Relaxed structures from a DFT study of a Ga dangling bond (backed by three N) near the interface of SiO2 on the polar faces of Al0.25Ga0.75N

They can include metastable forms and reference structures, such as a clean host or a free molecule. Learned potentials proposed many of the starting structures, and made any amorphous part.

A periodic cell (Al40Ga118H11N150O146Si66, charge -1), relaxed in HSE06:
531
Lattice="11.0371 11.4701 0 -11.9201 11.4701 0 0.8757 -0.6175 24.9292" pbc="T T T"
N -2.98 7.177 0.498
N -9.173 8.836 0.455
N 2.306 8.836 0.455
N -3.421 18.648 0.495
N -6.852 11.061 0.598
N 4.628 11.06 0.601
N -2.073 4.155 0.693
N 3.299 5.713 0.725
N 0.166 6.443 0.715
N -6.051 7.93 0.699
N 5.427 7.93 0.696
N -2.513 15.625 0.692
N -5.676 16.36 0.75
N 2.858 17.183 0.731
N -0.275 17.913 0.717
N 5.802 16.36 0.755
N -1.104 1.133 0.939
N 1.037 3.391 0.855
N -0.718 9.562 0.853
N -3.691 10.319 0.856
N 7.787 10.319 0.857
N -10.034 11.883 0.874
N 1.445 11.881 0.88
N -1.544 12.603 0.94
N -4.692 13.372 0.876
N 6.786 13.372 0.881
N 0.597 14.86 0.862
N -1.16 21.033 0.852
N -7.782 14.161 0.957
N 3.696 14.161 0.965
Ga -1.179 7.71 1.243
Ga -7.381 9.297 1.227
Ga 4.098 9.296 1.227
Ga -1.621 19.181 1.242
Ga -0.32 4.696 1.348
Ga -3.445 5.406 1.261
Ga 1.926 7.029 1.276
Ga -4.254 8.51 1.318
Ga 7.223 8.509 1.316
Al -10.421 10.063 1.288
Al 1.058 10.061 1.292
Ga -8.171 12.316 1.324
Ga 3.308 12.315 1.327
Ga -0.762 16.166 1.349
Ga -3.888 16.876 1.257
Ga 1.484 18.501 1.278
Ga -2.464 2.392 1.417
Ga 2.792 3.97 1.431
Al 5.023 6.17 1.382
Al -1.988 10.853 1.445
Al 9.491 10.854 1.444
Ga -5.124 11.553 1.36
Ga 6.355 11.552 1.364
Ga -2.905 13.862 1.415
Ga 2.351 15.44 1.438
Al 4.582 17.641 1.387
Al 0.596 1.653 1.465
Al 0.155 13.122 1.469
Ga -6.009 14.639 1.506
Ga 5.471 14.639 1.513
N -3.441 5.449 3.246
N -1.202 7.719 3.217
N -7.369 9.226 3.224
N 4.11 9.226 3.224
N 1.106 9.981 3.206
N -3.882 16.92 3.241
N -1.643 19.19 3.217
N 0.665 21.451 3.202
N 0.63 1.644 3.323
N -0.306 4.69 3.287
N 5.009 6.218 3.278
N 1.976 7.012 3.256
N -4.316 8.483 3.263
N 7.162 8.483 3.261
N -2.031 10.793 3.315
N 9.447 10.794 3.314
N -5.143 11.557 3.305
N 6.335 11.558 3.31
N -8.19 12.324 3.289
N 3.289 12.324 3.295
N 0.189 13.113 3.329
N -0.748 16.16 3.291
N 4.568 17.688 3.284
N 1.534 18.482 3.26
N 2.811 3.998 3.359
N -2.943 13.876 3.354
N 8.535 13.876 3.355
N -6.008 14.676 3.414
N 5.471 14.676 3.421
N 2.37 15.468 3.368
Ga -2.082 4.21 3.932
Al 3.266 5.747 3.913
Ga 0.169 6.48 3.88
Ga -2.962 7.221 3.901
Al -6.052 7.988 3.872
Al 5.426 7.985 3.871
Al 2.388 8.756 3.888
Ga -0.693 9.499 3.867
Ga -3.817 10.274 3.921
Ga 7.663 10.272 3.921
Ga -6.902 11.02 3.923
Ga 4.577 11.017 3.926
Ga -9.967 11.798 3.878
Ga 1.512 11.795 3.883
Ga -1.594 12.593 3.933
Ga 9.887 12.594 3.933
Ga -2.527 15.68 3.93
Al -5.598 16.446 3.923
Al 5.883 16.446 3.929
Al 2.824 17.219 3.916
Ga -0.274 17.951 3.88
Ga -3.405 18.691 3.898
Al 1.946 20.228 3.887
Ga -1.135 20.97 3.865
Ga 1.035 3.438 3.951
Ga -4.708 13.343 3.972
Ga 6.773 13.343 3.977
Ga -7.796 14.127 3.951
Ga 3.684 14.125 3.955
Ga 0.591 14.907 3.952
N 3.236 5.754 5.807
N 0.189 6.45 5.846
N -2.953 7.245 5.849
N -6.061 8.025 5.78
N 5.417 8.023 5.778
N 2.407 8.736 5.808
N -0.702 9.511 5.811
N -9.982 11.808 5.816
N 1.499 11.808 5.825
N -5.592 16.445 5.811
N 5.887 16.443 5.821
N 2.795 17.225 5.816
N -3.396 18.715 5.846
N 1.965 20.207 5.81
N -1.144 20.98 5.809
N 0.999 3.445 5.873
N -2.034 4.214 5.873
N -3.854 10.308 5.874
N 7.624 10.307 5.873
N -6.878 11.005 5.88
N 4.6 11.006 5.887
N -1.599 12.581 5.864
N 9.879 12.583 5.862
N -4.726 13.307 5.9
N 6.752 13.308 5.908
N -7.805 14.119 5.881
N 3.675 14.118 5.891
N 0.557 14.914 5.879
N -2.477 15.684 5.872
N -0.253 17.92 5.85
Al 1.933 6.976 6.426
Ga -2.047 10.779 6.448
Ga 9.432 10.782 6.447
Al 1.489 18.452 6.424
Ga 0.62 1.626 6.473
Ga 2.783 3.96 6.469
Al -0.289 4.695 6.461
Ga -3.394 5.462 6.522
Ga 5.01 6.242 6.511
Ga -1.171 7.739 6.461
Ga -4.301 8.506 6.5
Ga 7.174 8.504 6.499
Al 4.144 9.249 6.452
Al -7.333 9.254 6.453
Ga 1.059 10.026 6.454
Al -5.155 11.557 6.486
Al 6.327 11.555 6.486
Ga -8.221 12.311 6.476
Ga 3.26 12.309 6.481
Ga 0.176 13.091 6.471
Ga -2.939 13.866 6.459
Ga 8.545 13.868 6.462
Ga -6.022 14.659 6.487
Ga 5.459 14.657 6.494
Ga 2.342 15.428 6.459
Al -0.736 16.165 6.455
Ga -3.842 16.932 6.518
Ga 4.574 17.718 6.506
Ga -1.617 19.212 6.457
Ga 0.616 21.502 6.451
N -0.291 4.668 8.336
N 1.932 6.955 8.317
N -0.735 16.134 8.335
N 1.49 18.428 8.325
N 0.651 1.576 8.403
N 2.816 3.915 8.39
N -1.202 7.768 8.402
N -7.299 9.229 8.363
N 4.178 9.226 8.361
N 1.066 10.089 8.414
N -2.043 10.767 8.381
N 9.435 10.767 8.378
N -5.163 11.576 8.377
N 6.319 11.576 8.379
N -8.253 12.345 8.416
N 3.232 12.353 8.434
N 0.208 13.047 8.41
N -2.941 13.853 8.373
N 8.538 13.855 8.376
N -6.045 14.7 8.426
N 5.426 14.696 8.445
N 2.372 15.387 8.392
N -1.645 19.234 8.399
N 0.621 21.555 8.412
N -3.442 5.441 8.469
N 5.065 6.239 8.491
N -4.344 8.48 8.461
N 7.133 8.479 8.458
N -3.88 16.911 8.465
N 4.621 17.714 8.496
Ga 0.127 6.46 8.938
Ga 2.381 8.746 8.913
Al -7.797 14.142 8.949
Al 3.678 14.144 8.942
Ga -0.324 17.93 8.934
Ga 1.943 20.23 8.91
Ga -2.051 4.166 9.024
Ga -3.826 10.284 9.001
Ga 7.657 10.278 9.001
Ga -6.923 11.046 9.032
Ga 4.564 11.031 9.021
Al -9.969 11.84 9.028
Al 1.511 11.834 9.032
Ga -1.613 12.571 8.969
Ga 9.877 12.575 8.971
Ga -4.717 13.381 9.026
Ga 6.772 13.377 9.024
Ga 0.592 14.859 9.033
Ga -2.505 15.633 9.018
Ga 2.838 17.153 9.032
Ga 1.05 3.39 9.074
Ga 3.281 5.665 9.081
Ga -2.963 7.236 9.105
Ga -0.706 9.533 9.065
Al -5.6 16.418 9.138
Al 5.883 16.42 9.14
Ga -3.41 18.705 9.104
Ga -1.151 21.003 9.059
Al -6.055 8.008 9.153
Al 5.42 7.997 9.155
N 2.348 8.698 10.846
N -7.779 14.15 10.755
N 3.646 14.189 10.78
N 1.913 20.156 10.848
N -2.058 4.11 10.933
N 0.159 6.493 10.857
N -3.792 10.292 10.915
N 7.69 10.286 10.916
N -1.614 12.583 10.87
N 9.848 12.574 10.869
N -2.48 15.573 10.928
N -0.287 17.953 10.856
N 0.949 3.288 10.982
N 3.223 5.757 11.026
N -2.945 7.238 11.042
N -6.956 11.011 11.015
N 4.529 11.017 11.008
N -9.947 11.842 10.969
N 1.541 11.855 10.981
N -4.646 13.378 10.966
N 6.814 13.378 10.97
N 0.554 14.778 10.976
N 2.761 17.192 11.015
N -3.386 18.708 11.041
N -6.135 8.072 11.141
N 5.351 8.084 11.134
N -0.663 9.579 11.059
N -5.593 16.4 11.093
N 5.868 16.398 11.098
N -1.11 21.035 11.054
Al 1.888 6.946 11.179
Al 1.431 18.421 11.168
Ga -0.265 4.661 11.514
Ga -10.327 10.047 11.506
Ga 1.161 10.045 11.527
Ga -2.053 10.829 11.526
Ga 9.428 10.828 11.524
Ga -5.142 11.591 11.52
Ga 6.351 11.577 11.518
Ga -8.143 12.476 11.468
Ga 3.348 12.453 11.454
Al 0.107 13.009 11.544
Al -2.895 13.835 11.544
Al 8.587 13.837 11.543
Ga -0.721 16.14 11.518
Al 0.547 1.543 11.55
Ga -6.107 14.544 11.569
Ga 5.384 14.547 11.581
Ga 2.308 15.358 11.648
Ga -3.319 5.404 11.666
Ga -1.141 7.728 11.728
Ga -4.257 8.541 11.678
Ga 7.21 8.534 11.68
Al -7.538 9.331 11.666
Al 3.941 9.32 11.653
Ga -3.764 16.872 11.664
Ga -1.596 19.202 11.728
Ga 4.957 6.2 11.794
Ga 4.533 17.686 11.799
Ga 2.737 3.816 12.069
O 4.668 13.489 13.047
O 0.223 0.897 13.148
O -8.724 9.675 13.126
O 2.724 9.696 13.117
O -6.757 13.464 13.051
O -0.13 5.184 13.243
H -0.948 7.874 13.247
O -0.191 12.427 13.164
O -2.59 13.608 13.236
O 8.88 13.599 13.235
H 2.363 15.249 13.172
H -1.369 19.316 13.245
O -4.975 11.375 13.284
O 6.482 11.379 13.287
O -0.519 16.61 13.255
O -2.816 5.256 13.395
O -3.925 8.909 13.445
O 7.534 8.91 13.446
O -3.201 16.735 13.376
O 5.043 6.13 13.632
O 4.536 17.535 13.63
O -2.379 11.043 13.707
O 9.072 11.036 13.732
Si 9.859 12.539 13.937
Si -1.608 12.554 13.938
Si -3.957 10.401 14.024
Si 7.498 10.4 14.031
Si -1.416 5.248 14.185
Si -1.817 16.707 14.188
Si -6.669 13.748 14.649
O 3.295 7.699 14.721
Si -8.43 9.271 14.711
Si 3.02 9.274 14.702
Si 4.79 13.752 14.654
O 2.861 19.161 14.744
O -5.513 14.903 14.814
O 5.949 14.902 14.814
Si 4.186 6.363 14.969
O -7.06 10.054 14.97
O 4.383 10.072 14.96
Si 3.724 17.813 14.991
O -1.301 4.012 15.218
O 3.057 5.214 15.199
O -1.402 6.558 15.177
O -8.148 14.16 15.162
O 3.31 14.167 15.165
O -1.731 15.472 15.224
O 2.584 16.678 15.249
O -1.803 18.014 15.183
O -0.827 1.465 15.463
O -1.275 12.925 15.474
O -4.511 10.475 15.553
O 6.933 10.468 15.557
O -6.249 12.496 15.576
O 5.209 12.499 15.571
O 1.182 3.237 15.656
O 0.737 14.689 15.692
Si 2.721 3.743 15.78
O -9.581 9.563 15.819
O 1.87 9.557 15.812
Si 2.269 15.203 15.831
O -3.715 5.576 15.939
Si -6.049 10.93 15.869
Si 5.398 10.929 15.868
O -4.135 17.047 15.924
Si -0.38 2.955 15.981
Si -0.83 14.411 16.003
Si -4.767 15.537 16.104
Si 6.704 15.529 16.106
O 5.087 6.551 16.348
Si -2.525 6.664 16.31
Si -2.944 18.128 16.301
O -6.391 6.525 16.353
O 8.663 8.254 16.536
O -2.842 8.257 16.557
O -0.565 9.656 16.672
O 7.733 14.464 16.75
O -0.986 21.126 16.661
O -3.747 14.47 16.761
Si 0.97 9.397 17.163
O -5.944 15.724 17.204
O 5.529 15.703 17.213
Si 0.545 20.869 17.161
O 2.979 3.819 17.359
Si -2.008 9.387 17.379
Si 9.489 9.385 17.363
O -6.493 10.583 17.377
O 4.944 10.591 17.374
O 2.548 15.253 17.401
O -0.812 3.046 17.556
O 8.617 10.727 17.647
O -1.263 14.509 17.574
Si 5.618 5.754 17.686
O -2.873 10.733 17.671
Si 5.179 17.205 17.697
O -1.988 6.179 17.76
O -2.425 17.648 17.759
O 1.085 7.945 17.923
O 0.654 19.413 17.919
Si -2.358 2.954 18.073
Si -2.812 14.428 18.09
O -10.028 10.54 18.236
O 1.442 10.542 18.232
O -4.534 6.256 18.529
O 6.945 6.274 18.518
Si 3.143 4.613 18.727
O 4.405 5.635 18.736
O 3.966 17.095 18.748
Si 2.702 16.077 18.756
Si -3.016 5.762 18.939
O -1.595 8.908 18.873
Si -6.507 11.02 18.927
Si 4.967 11.026 18.926
O 8.492 13.049 18.878
O -3 13.056 18.901
Si -3.463 17.243 18.935
O -2.023 20.38 18.86
O 1.844 5.546 18.975
Si -3.426 11.513 19.002
Si 8.059 11.508 18.975
O 1.403 17.015 18.975
O -2.844 4.151 19.07
O -7.415 12.354 19.113
O 4.069 12.366 19.13
O -3.295 15.632 19.078
O -4.995 11.426 19.247
O 6.488 11.425 19.21
Si 1.402 7.07 19.277
Si 0.96 18.54 19.276
O 3.403 3.424 19.779
O -7.002 9.73 19.8
O 4.481 9.737 19.805
Si -10.213 11.095 19.759
Si 1.263 11.094 19.757
O 2.954 14.9 19.821
O 2.122 1.172 19.968
O 2.633 7.815 20.009
O 1.678 12.642 19.967
O 2.19 19.281 20.013
Si -8.317 13.323 20.066
Si 3.157 13.324 20.084
Si -1.501 9.837 20.204
Si 9.98 9.838 20.192
O -0.263 10.861 20.191
O 11.216 10.865 20.187
O -2.54 6.479 20.3
O 0.126 6.893 20.285
O -2.788 10.788 20.304
O 8.688 10.783 20.282
O -2.987 17.961 20.296
O -0.319 18.363 20.279
Si -8.187 9.104 20.719
Si 3.293 9.106 20.717
O -9.312 10.259 20.804
O 2.168 10.261 20.8
Si -1.266 7.121 21.067
Si -1.71 18.596 21.063
O -1.408 8.712 21.338
O -1.849 20.187 21.331
O -7.56 13.369 21.489
O 3.908 13.363 21.51
O -6.128 11.219 22.11
O 5.357 11.221 22.111
O -7.827 8.655 22.244
O 3.65 8.659 22.244
O -1.365 6.465 22.578
Si -6.67 12.638 22.597
Si 4.811 12.635 22.608
O -1.808 17.938 22.573
O 5.367 4.206 23.232
O -5.322 8.638 23.18
O 6.156 8.639 23.178
O 4.926 15.675 23.237
O 0.008 4.285 23.298
O 2.77 4.708 23.35
O 1.573 7.313 23.259
O -0.433 15.758 23.297
O 1.132 18.783 23.259
O -1.262 1.923 23.389
O -2.689 4.103 23.395
O -4.068 6.26 23.41
O -5.478 13.418 23.374
O -1.698 13.393 23.388
O 6 13.418 23.384
O -3.13 15.572 23.392
O 2.329 16.177 23.356
O -4.509 17.731 23.406
O 1.553 0.871 23.516
Ga -5.452 10.376 23.542
Ga 6.029 10.376 23.545
O 1.116 12.343 23.522
O 4.689 6.617 23.555
O -2.737 8.332 23.579
O 8.741 8.334 23.577
Si 2.716 8.379 23.56
O -1.136 10.35 23.644
O 10.343 10.349 23.643
O -3.708 10.906 23.59
O 7.772 10.908 23.591
O 4.248 18.086 23.559
Si 2.275 19.849 23.56
Ga 1.207 5.572 23.692
Si -2.512 6.748 23.689
O -9.448 9.865 23.681
O 2.028 9.865 23.683
O -7.793 12.142 23.734
O 3.693 12.131 23.747
Ga -4.893 15.191 23.731
Ga 6.586 15.192 23.737
Ga 0.766 17.043 23.694
Si -2.954 18.22 23.685
Si -1.26 3.465 23.808
Si -1.7 14.935 23.806
Ga -0.192 0.593 23.891
Si 4.218 5.082 23.855
Si -5.317 7.237 23.855
Si 6.162 7.238 23.852
Ga -0.63 12.063 23.892
Si 3.777 16.551 23.86
Si -2.606 9.855 24.019
Si 8.873 9.856 24.019
Si -9.192 11.417 24.046
Si 2.288 11.414 24.052
H 1.939 2.754 24.761
H 0.104 9.043 24.764
H -3.853 12.723 24.782
H 7.623 12.724 24.787
H 1.501 14.223 24.768
H -0.34 20.514 24.762
H -6.813 13.577 24.874
H 4.666 13.58 24.883
